Relaxed structures: LaNi4Ge

In LaNi4Ge, every Ge atom was replaced by Al, Si or Ga. Each began in the structure of LaNi4Ge, and the atoms and the lattice relaxed within its symmetry.

LaNi4Ge (Cmmm), relaxed in r2SCAN (our DFT code):
{"group": "Cmmm", "cell": {"a": 5.173, "b": 8.406, "c": 4.014}, "sites": [["Ge", "2c", 0, 0.5, 0.5], ["La", "2a", 0, 0, 0], ["Ni", "4f", 0.25, 0.25, 0.5], ["Ni", "4i", 0, 0.3342, 0]]}

LaNi4Ge (Cmmm), relaxed in SG4 (VASP):
{"group": "Cmmm", "cell": {"a": 5.12, "b": 8.354, "c": 4.003}, "sites": [["Ge", "2c", 0, 0.5, 0.5], ["La", "2a", 0, 0, 0], ["Ni", "4f", 0.25, 0.25, 0.5], ["Ni", "4i", 0, 0.3337, 0]]}

LaNi4Ge (Cmmm), relaxed in LDA (VASP):
{"group": "Cmmm", "cell": {"a": 5.083, "b": 8.245, "c": 3.964}, "sites": [["Ge", "2c", 0, 0.5, 0.5], ["La", "2a", 0, 0, 0], ["Ni", "4f", 0.25, 0.25, 0.5], ["Ni", "4i", 0, 0.333, 0]]}

LaNi4Ge (Cmmm), relaxed in HSE06 (our DFT code):
{"group": "Cmmm", "cell": {"a": 5.222, "b": 8.27, "c": 4.04}, "sites": [["Ge", "2c", 0, 0.5, 0.5], ["La", "2a", 0, 0, 0], ["Ni", "4f", 0.25, 0.25, 0.5], ["Ni", "4i", 0, 0.3381, 0]]}

LaNi4Ge (Cmmm), relaxed in HSE12s+SOC (our DFT code):
{"group": "Cmmm", "cell": {"a": 5.231, "b": 8.191, "c": 4.05}, "sites": [["Ge", "2c", 0, 0.5, 0.5], ["La", "2a", 0, 0, 0], ["Ni", "4f", 0.25, 0.25, 0.5], ["Ni", "4i", 0, 0.3385, 0]]}

LaNi4Al (Cmmm), relaxed in SG4 (VASP):
{"group": "Cmmm", "cell": {"a": 5.096, "b": 8.431, "c": 4.016}, "sites": [["Al", "2c", 0, 0.5, 0.5], ["La", "2a", 0, 0, 0], ["Ni", "4f", 0.25, 0.25, 0.5], ["Ni", "4i", 0, 0.3295, 0]]}

LaNi4Al (Cmmm), relaxed in LDA (VASP):
{"group": "Cmmm", "cell": {"a": 5.057, "b": 8.327, "c": 3.971}, "sites": [["Al", "2c", 0, 0.5, 0.5], ["La", "2a", 0, 0, 0], ["Ni", "4f", 0.25, 0.25, 0.5], ["Ni", "4i", 0, 0.3289, 0]]}

LaNi4Al (Cmmm), relaxed in HSE06 (our DFT code):
{"group": "Cmmm", "cell": {"a": 5.194, "b": 8.339, "c": 4.054}, "sites": [["Al", "2c", 0, 0.5, 0.5], ["La", "2a", 0, 0, 0], ["Ni", "4f", 0.25, 0.25, 0.5], ["Ni", "4i", 0, 0.3347, 0]]}

LaNi4Al (Cmmm), relaxed in HSE12s+SOC (our DFT code):
{"group": "Cmmm", "cell": {"a": 5.209, "b": 8.282, "c": 4.054}, "sites": [["Al", "2c", 0, 0.5, 0.5], ["La", "2a", 0, 0, 0], ["Ni", "4f", 0.25, 0.25, 0.5], ["Ni", "4i", 0, 0.336, 0]]}

LaNi4Si (Cmmm), relaxed in SG4 (VASP):
{"group": "Cmmm", "cell": {"a": 5.155, "b": 8.18, "c": 3.948}, "sites": [["La", "2a", 0, 0, 0], ["Ni", "4f", 0.25, 0.25, 0.5], ["Ni", "4i", 0, 0.3411, 0], ["Si", "2c", 0, 0.5, 0.5]]}

LaNi4Si (Cmmm), relaxed in LDA (VASP):
{"group": "Cmmm", "cell": {"a": 5.121, "b": 8.082, "c": 3.913}, "sites": [["La", "2a", 0, 0, 0], ["Ni", "4f", 0.25, 0.25, 0.5], ["Ni", "4i", 0, 0.3403, 0], ["Si", "2c", 0, 0.5, 0.5]]}

LaNi4Si (Cmmm), relaxed in HSE12s+SOC (our DFT code):
{"group": "Cmmm", "cell": {"a": 5.255, "b": 8.068, "c": 3.973}, "sites": [["La", "2a", 0, 0, 0], ["Ni", "4f", 0.25, 0.25, 0.5], ["Ni", "4i", 0, 0.3441, 0], ["Si", "2c", 0, 0.5, 0.5]]}

LaNi4Ga (Cmmm), relaxed in PBEsol (our DFT code):
{"group": "Cmmm", "cell": {"a": 5.07, "b": 8.436, "c": 4.004}, "sites": [["Ga", "2c", 0, 0.5, 0.5], ["La", "2a", 0, 0, 0], ["Ni", "4f", 0.25, 0.25, 0.5], ["Ni", "4i", 0, 0.3293, 0]]}

LaNi4Ga (Cmmm), relaxed in SG4 (VASP):
{"group": "Cmmm", "cell": {"a": 5.071, "b": 8.437, "c": 4.011}, "sites": [["Ga", "2c", 0, 0.5, 0.5], ["La", "2a", 0, 0, 0], ["Ni", "4f", 0.25, 0.25, 0.5], ["Ni", "4i", 0, 0.3295, 0]]}

LaNi4Ga (Cmmm), relaxed in LDA (VASP):
{"group": "Cmmm", "cell": {"a": 5.03, "b": 8.322, "c": 3.966}, "sites": [["Ga", "2c", 0, 0.5, 0.5], ["La", "2a", 0, 0, 0], ["Ni", "4f", 0.25, 0.25, 0.5], ["Ni", "4i", 0, 0.3294, 0]]}

LaNi4Ga (Cmmm), relaxed in HSE06 (our DFT code):
{"group": "Cmmm", "cell": {"a": 5.156, "b": 8.376, "c": 4.056}, "sites": [["Ga", "2c", 0, 0.5, 0.5], ["La", "2a", 0, 0, 0], ["Ni", "4f", 0.25, 0.25, 0.5], ["Ni", "4i", 0, 0.3331, 0]]}

LaNi4Ga (Cmmm), relaxed in HSE12s+SOC (our DFT code):
{"group": "Cmmm", "cell": {"a": 5.169, "b": 8.324, "c": 4.058}, "sites": [["Ga", "2c", 0, 0.5, 0.5], ["La", "2a", 0, 0, 0], ["Ni", "4f", 0.25, 0.25, 0.5], ["Ni", "4i", 0, 0.3344, 0]]}
